Relaxed structures: amorphous Ge30Sb22Te48

A learned potential made each cell by melting and quenching, and set its density. DFT then relaxed only the atoms.

A cell of the glass (Ge24Sb18Te39), relaxed in r2SCAN-D3:
81
Lattice="13.7263 0 0 0 13.7263 0 0 0 13.7263" pbc="T T T"
Te 1.241 0.169 0.13
Te 9.512 8.403 0.212
Ge 11.097 5.817 0.457
Sb 6.516 8.956 0.522
Te 3.861 10.736 0.52
Sb 12.5 1.337 1.043
Te 5.772 1.569 1.224
Sb 6.629 5.665 1.462
Sb 1.109 11.753 1.972
Sb 2.891 2.573 2.161
Te 2.641 7.385 2.435
Sb 6.232 12.553 2.432
Ge 7.231 3.188 2.654
Te 12.066 12.46 2.675
Sb 9.816 2.272 2.919
Ge 8.776 6.887 3.135
Te 11.036 5.51 3.194
Ge 6.685 9.784 3.203
Te 8.887 13.193 3.239
Te 9.307 9.578 3.302
Te 0.167 3.093 3.362
Ge 4.716 6.069 3.369
Te 2.584 0.296 3.81
Te 13.51 9.315 4.19
Ge 3.925 3.868 4.304
Ge 0.276 6.643 4.73
Ge 5.909 7.83 4.656
Te 3.37 10.68 4.798
Te 6.106 2.569 5.007
Sb 5.026 13.262 4.999
Ge 11.957 13.045 5.269
Ge 10.496 1.375 5.439
Ge 11.139 8.725 5.441
Ge 0.669 2.044 5.73
Te 7.963 6.58 5.692
Te 2.553 7.006 6.186
Ge 0.995 10.619 6.299
Ge 0.439 13.29 6.471
Te 2.629 3.517 6.635
Te 7.057 10.89 6.649
Te 12.187 3.206 6.716
Sb 4.724 9.091 6.696
Te 11.017 11.065 6.766
Te 8.797 0.872 7.326
Te 12.601 7.027 7.255
Ge 8.016 3.483 7.373
Te 3.022 13.19 7.888
Ge 0.998 8.368 8.016
Sb 8.424 8.875 7.977
Te 5.656 3.151 8.764
Te 12.746 13.396 8.783
Te 6.301 7.126 8.954
Ge 12.693 2.278 9.212
Te 9.864 4.712 9.214
Sb 5.853 0.355 9.287
Te 1.49 2.846 9.802
Te 2.022 6.636 9.877
Te 13.21 9.78 10.045
Te 4.877 10.675 10.194
Sb 1.735 0.038 10.27
Te 8.822 10.299 10.642
Te 8.452 0.359 10.668
Ge 8.143 6.071 10.677
Sb 12.529 7.17 10.935
Sb 10.814 2.66 11.283
Ge 9.755 7.931 11.371
Ge 5.591 8.351 11.436
Sb 6.935 3.774 11.536
Te 4.468 0.667 11.746
Sb 1.78 10.441 11.74
Ge 3.021 8.021 11.852
Ge 5.335 11.945 12.425
Te 11.19 13.604 12.672
Te 12.958 3.816 12.917
Te 4.728 4.642 13.021
Sb 7.864 11.404 13.334
Ge 8.645 0.63 13.427
Te 9.064 3.623 13.547
Sb 1.939 6.333 13.599
Ge 13.176 7.395 13.593
Te 13.371 10.128 13.662

A cell of the glass (Ge25Sb18Te39), relaxed in r2SCAN-D3:
82
Lattice="13.7711 0 0 0 13.7711 0 0 0 13.7711" pbc="T T T"
Te 8.71 6.314 0.322
Ge 11.802 9.877 0.516
Te 12.227 3.978 0.626
Te 12.38 7.338 0.677
Te 8.939 1.76 0.962
Ge 11.708 13.382 1.142
Ge 9.771 4.173 1.437
Sb 13.602 11.565 1.524
Ge 12.979 1.675 1.567
Te 1.818 5.039 1.844
Te 6.36 8.964 1.937
Te 9.593 10.233 1.935
Ge 4.167 6.543 1.996
Te 2.018 8.662 1.98
Ge 3.253 2.791 2.107
Te 5.763 3.833 2.108
Sb 4.187 10.628 2.236
Te 5.995 13.46 2.427
Ge 10.175 12.576 2.893
Te 2.039 12.817 3.676
Ge 9.789 4.393 3.903
Ge 8.112 13.676 3.863
Te 13.009 2.11 4.174
Ge 11.751 7.959 4.324
Te 8.259 6.475 4.401
Te 12.194 5.297 4.483
Ge 5.269 4.098 4.638
Sb 0.782 8.467 4.557
Ge 7.045 9.406 4.595
Te 4.479 6.617 4.925
Te 11.864 11.741 4.893
Ge 8.912 2.163 5.027
Sb 1.7 5.783 5.014
Te 3.327 2.385 5.108
Te 4.377 10.097 5.097
Ge 0.009 13.607 5.11
Sb 4.339 13.062 5.41
Te 7.836 11.942 5.808
Te 6.928 3.333 6.528
Ge 8.577 5.816 6.99
Te 10.354 1.303 7.135
Te 11.738 8.177 7.119
Sb 0.95 10.484 7.117
Ge 10.386 12.306 7.222
Ge 0.714 0.146 7.508
Ge 1.882 6.486 7.73
Ge 3.458 2.88 7.81
Te 7.166 7.951 7.855
Sb 2.917 12.543 7.898
Sb 11.462 5.511 8.124
Te 0.828 2.644 8.29
Sb 7.577 0.936 8.588
Te 4.111 5.369 8.603
Te 2.691 8.86 8.55
Te 12.974 12.33 8.929
Te 5.749 11.106 9.291
Ge 0.071 5.996 9.351
Te 4.695 1.347 9.574
Sb 9.15 8.889 9.673
Sb 8.29 12.249 10.002
Te 7.78 4.944 10.264
Te 13.183 8.26 10.545
Ge 8.441 2.376 10.693
Sb 10.571 6.56 10.7
Te 11.005 3.068 10.769
Sb 5.272 8.327 10.888
Sb 12.909 0.973 11.175
Ge 3.411 4.049 11.209
Te 0.753 4.758 11.62
Sb 4.607 12.34 11.612
Te 11.251 10.67 11.844
Te 7.675 8.897 12.167
Sb 10.666 13.361 12.465
Te 4.584 6.1 12.741
Te 3.648 9.901 12.656
Sb 7.325 12.51 12.705
Sb 6.884 1.652 12.821
Ge 0.817 7.328 12.783
Ge 6.958 4.739 12.861
Te 1.173 12.383 13.003
Te 3.352 1.907 13.304
Ge 0.76 1.226 13.396

A cell of the glass (Ge24Sb18Te39), relaxed in r2SCAN-D3:
81
Lattice="13.7263 0 0 0 13.7263 0 0 0 13.7263" pbc="T T T"
Sb 10.243 12.663 0.006
Te 5.762 2.343 0.145
Te 9.451 6.806 0.225
Ge 5.139 7.522 0.424
Ge 3.375 1.355 0.458
Sb 6.608 13.316 1.075
Te 1.985 3.421 1.239
Ge 8.616 4.465 1.335
Te 6.974 10.221 1.403
Te 11.706 3.064 1.474
Te 0.915 8.702 1.642
Te 11.309 9.13 2.227
Te 6.314 5.872 2.283
Ge 11.664 6.332 2.33
Sb 2.469 11.34 2.283
Te 3.17 7.203 2.357
Te 4.109 0.057 2.676
Te 8.552 0.797 2.776
Te 12.116 12.246 2.953
Ge 12.323 1.214 3.28
Sb 8.903 9.96 3.532
Te 1.113 1.807 3.65
Sb 4.346 9.597 3.697
Ge 7.913 7.424 3.813
Te 9.655 5.448 3.966
Sb 13.666 9.044 4.437
Te 13.639 6.232 4.482
Te 6.205 11.747 5.147
Ge 9.433 13.704 5.208
Te 11.039 2.067 5.406
Te 5.84 1.776 5.592
Ge 11.299 12.04 5.56
Te 2.519 9.067 5.809
Sb 1.025 13.605 5.876
Te 2.481 4.317 5.971
Te 6.507 7.457 6.007
Sb 10.228 9.661 6.313
Ge 11.759 6.251 6.567
Sb 6.926 4.005 6.961
Ge 6.735 9.929 6.955
Sb 7.479 0.108 7.074
Sb 3.117 11.756 7.094
Sb 2.646 1.806 7.325
Ge 3.731 6.053 7.517
Te 12.588 8.655 7.459
Sb 12.685 12.988 7.813
Te 8.793 2.472 8.367
Te 12.694 4.42 8.415
Sb 8.701 11.001 8.52
Te 9.046 6.433 8.607
Te 4.668 9.619 8.608
Te 4.962 4.053 9.056
Sb 1.025 11.215 9.07
Ge 0.683 1.604 9.187
Te 4.575 13.662 9.189
Te 1.778 7.203 9.269
Ge 9.161 8.738 9.896
Ge 2.089 13.461 10.144
Ge 10.298 4.595 10.181
Ge 0.632 5.125 10.306
Sb 5.975 11.379 10.471
Ge 6.221 5.861 10.746
Te 2.096 3.062 10.928
Ge 3.787 7.87 11
Te 11.331 1.822 11.147
Te 11.448 8.959 11.197
Ge 6.605 1.891 11.268
Sb 12.108 12.812 11.498
Te 7.228 8.833 11.659
Ge 11.022 6.413 11.831
Te 8.101 13.279 11.79
Te 7.975 4.148 11.96
Te 2.056 9.564 12.133
Te 4.034 5.584 12.573
Ge 2.494 13.322 12.61
Te 13.431 5.679 12.727
Ge 13.596 2.726 13.098
Ge 9.141 9.78 13.434
Sb 3.912 11.191 13.422
Ge 9.808 1.713 13.538
Te 0.118 13.225 13.708

A cell of the glass (Ge24Sb18Te39), relaxed in r2SCAN-D3:
81
Lattice="13.7263 0 0 0 13.7263 0 0 0 13.7263" pbc="T T T"
Te 2.791 6.785 0.292
Ge 0.449 12.619 0.391
Ge 9.599 6.191 0.517
Ge 3.882 10.974 0.676
Sb 11.801 9.471 0.997
Sb 13.361 4.208 1.149
Ge 6.466 8.614 1.448
Sb 11.57 12.42 1.45
Te 7.649 11.003 1.647
Te 11.702 1.902 1.673
Te 1.525 10.437 1.772
Ge 5.437 12.633 1.891
Te 11.753 6.3 2.023
Te 1.707 0.659 2.14
Ge 7.692 6.54 2.089
Sb 5.858 4.608 2.467
Te 7.933 1.006 2.811
Ge 9.642 3.348 2.831
Sb 3.397 6.109 3.188
Te 4.701 8.79 3.434
Te 0.905 4.327 3.692
Te 10.414 9.336 3.79
Ge 1.946 12.343 4.015
Sb 13.518 1.631 4.157
Te 12.878 12.297 4.331
Ge 8.343 6.71 4.499
Sb 8.111 10.926 4.576
Te 5.155 12.262 4.586
Te 0.094 8.119 4.714
Sb 9.762 0.05 4.823
Ge 6.13 1.033 4.991
Te 6.924 4.55 5.08
Ge 6.748 8.583 5.091
Te 10.689 2.885 5.301
Sb 12.036 5.831 5.402
Ge 4.057 2.786 5.537
Te 2.215 0.987 6.104
Ge 10.04 7.554 6.113
Ge 12.721 10.184 6.189
Te 2.946 5.719 6.399
Te 8.027 0.771 6.971
Te 1.555 10.671 7.118
Ge 1.155 7.584 7.329
Te 5.343 8.758 7.3
Te 8.911 10.441 7.694
Sb 13.181 2.373 7.776
Te 8.55 5.922 7.947
Te 5.324 2.91 7.957
Sb 13.133 5.321 8.058
Te 4.837 12.695 8.312
Ge 4.827 5.587 8.407
Ge 7.559 12.55 8.943
Sb 7.507 8.327 9.038
Te 11.803 8.458 9.044
Te 11.996 12.441 8.987
Ge 1.5 1.385 9.274
Te 10.816 2.465 9.436
Sb 1.1 12.341 9.382
Sb 2.549 4.963 9.83
Ge 4.35 1.283 9.902
Sb 10.93 5.636 9.945
Te 2.398 7.753 10.008
Sb 4.101 11.019 10.458
Te 7.122 1.331 10.931
Ge 13.616 7.941 10.893
Ge 10.97 10.59 10.887
Ge 11.814 0.571 10.976
Te 6.805 10.754 11.499
Te 0.413 1.37 11.816
Te 13.16 5.638 11.942
Te 6.362 5.532 12.003
Ge 3.757 5.025 12.245
Te 13.43 10.249 12.156
Te 3.645 12.968 12.508
Te 10.192 13.063 12.61
Ge 6.485 13.175 12.828
Te 9.675 4.014 12.873
Te 9.698 8.528 13.001
Sb 4.822 8.74 13.063
Te 3.704 2.71 13.333
Sb 6.742 3.061 13.251

A cell of the glass (Ge25Sb18Te39), relaxed in r2SCAN-D3:
82
Lattice="13.7711 0 0 0 13.7711 0 0 0 13.7711" pbc="T T T"
Te 0.521 9.014 0.127
Te 7.292 2.537 0.261
Sb 8.149 7.532 0.495
Te 7.64 11.957 0.474
Ge 3.935 12.359 0.77
Te 4.287 9.549 0.955
Te 2.566 6.415 1.444
Sb 5.103 5.284 1.512
Te 10.591 9.136 1.471
Te 1.419 3.931 1.789
Sb 9.378 4.497 1.875
Sb 13.197 10.994 1.909
Te 1.574 13.146 1.871
Te 9.912 1.742 2.516
Ge 8.929 10.863 2.759
Te 6.525 7.326 2.913
Te 6.331 0.069 3.063
Te 11.574 5.34 3.494
Ge 12.335 2.646 3.701
Te 11.028 12.415 3.877
Ge 6.356 11.311 4.064
Sb 3.857 1.982 4.22
Te 7.163 4.253 4.213
Te 0.24 9.506 4.218
Ge 7.959 1.684 4.392
Ge 2.393 13.441 4.399
Te 3.557 11.001 4.603
Sb 1.42 3.574 4.651
Te 9.581 8.423 4.925
Ge 11.625 10.102 5.016
Te 2.92 5.876 5.52
Te 0.277 0.256 5.713
Ge 10.575 5.175 6.071
Te 11.461 2.5 6.243
Sb 9.389 0.389 6.276
Te 13.02 6.375 6.58
Te 6.961 12.113 6.585
Te 6.269 7.821 6.713
Ge 7.446 5.147 6.807
Ge 4.909 4.728 6.873
Te 4.41 2.128 6.963
Ge 4.63 10.737 7.205
Sb 8.576 9.531 7.342
Te 11.689 10.489 7.622
Sb 0.989 11.514 7.565
Te 3.411 12.889 8.143
Te 7.99 2.029 8.179
Te 1.006 3.237 8.376
Ge 1.694 6.07 8.373
Ge 11.929 7.893 8.406
Ge 11.019 13.549 8.67
Sb 9.4 7.071 8.851
Sb 2.009 9.09 8.948
Sb 10.922 4.143 9.439
Te 4.331 5.655 9.376
Ge 6.432 7.423 9.478
Sb 13.623 13.359 9.489
Ge 9.967 1.701 9.91
Te 9.423 11.969 10.137
Ge 13.554 8.343 10.192
Sb 2.143 1.27 10.29
Sb 5.554 2.878 10.261
Ge 13.355 3.931 10.466
Te 5.788 9.951 10.71
Te 0.838 6.158 11.244
Te 6.001 0.133 11.261
Te 9.838 7.541 11.589
Ge 9.774 4.879 11.717
Sb 3.09 9.625 11.677
Ge 13.678 12.066 11.794
Ge 7.368 4.079 11.943
Sb 8.905 0.311 12.037
Ge 12.721 9.828 11.964
Sb 2.593 12.45 12.096
Te 0.1 2.041 12.183
Te 3.695 3.319 12.333
Te 5.961 6.227 12.67
Ge 10.376 10.564 12.741
Ge 6.592 9.683 13.437
Te 11.719 12.966 13.373
Ge 4.911 1.212 13.565
Te 11.349 4.136 13.603

A cell of the glass (Ge24Sb18Te39), relaxed in r2SCAN-D3:
81
Lattice="13.7263 0 0 0 13.7263 0 0 0 13.7263" pbc="T T T"
Te 1.591 3.821 0.145
Ge 12.611 9.54 0.138
Ge 9.497 6.485 0.277
Te 11.833 5.174 0.411
Te 8.462 2.902 0.77
Ge 9.976 0.602 0.93
Sb 2.013 10.143 1.093
Ge 9.065 10.408 1.176
Te 4.909 1.737 1.323
Te 11.665 11.803 1.346
Ge 13.309 2.279 1.371
Te 6.081 9.24 1.503
Sb 4.502 11.568 1.517
Ge 0.117 6.641 1.659
Te 1.388 0.195 1.86
Sb 6.179 4.766 2.229
Ge 2.42 3.885 2.687
Te 12.386 8.522 2.67
Te 3.718 6.161 2.794
Sb 8.457 6.656 2.809
Te 7.505 0.422 3.227
Ge 3.259 1.554 3.403
Sb 9.951 4.267 3.451
Ge 13.29 12.736 3.691
Te 11.416 1.009 3.758
Te 0.069 4.785 3.776
Te 2.421 9.619 3.848
Ge 5.059 8.713 4.082
Ge 8.175 2.571 4.673
Sb 9.523 12.852 4.834
Te 6.005 4.006 4.975
Ge 11.835 7.042 5.122
Te 6.299 10.873 5.327
Ge 4.059 12.608 5.324
Te 9.766 8.735 5.504
Te 1.179 0.616 5.858
Ge 12.438 2.771 6.146
Sb 1.582 5.89 6.078
Te 10.491 4.818 6.298
Te 12.136 11.352 6.35
Te 0.06 8.083 6.697
Ge 7.513 6.503 6.779
Te 5.369 0.783 6.898
Sb 8.66 1.035 6.907
Te 4.767 7.301 7.079
Te 2.911 11.144 7.435
Sb 2.686 2.61 7.514
Ge 5.267 9.844 7.538
Te 0.259 4.228 7.958
Sb 13.462 13.131 8.025
Sb 10.572 9.367 8.127
Te 11.372 1.395 8.294
Te 7.174 4.262 8.441
Sb 8.788 11.639 8.371
Te 8.163 7.82 9.188
Ge 6.027 13.339 9.25
Ge 6.883 10.132 9.404
Ge 3.538 12.785 9.501
Te 2.021 1.169 9.789
Te 3.318 4.698 9.886
Ge 5.449 6.424 9.865
Te 10.884 5.996 10.045
Sb 9.217 3.653 10.294
Sb 9.753 13.06 10.693
Te 6.628 1.658 10.936
Te 12.082 11.55 10.879
Te 3.817 8.497 10.993
Sb 13.096 5.068 11.478
Te 0.319 7.715 11.514
Te 2.323 11.741 11.604
Ge 4.607 3.244 11.652
Sb 6.149 9.71 11.962
Sb 4.994 12.313 12.501
Ge 8.375 4.724 12.615
Te 5.851 5.427 12.678
Te 11.976 1.497 12.805
Te 9.94 8.812 12.859
Ge 13.258 12.829 13
Ge 3.122 1.721 13.057
Te 8.295 12.425 13.161
Sb 2.466 7.483 13.469
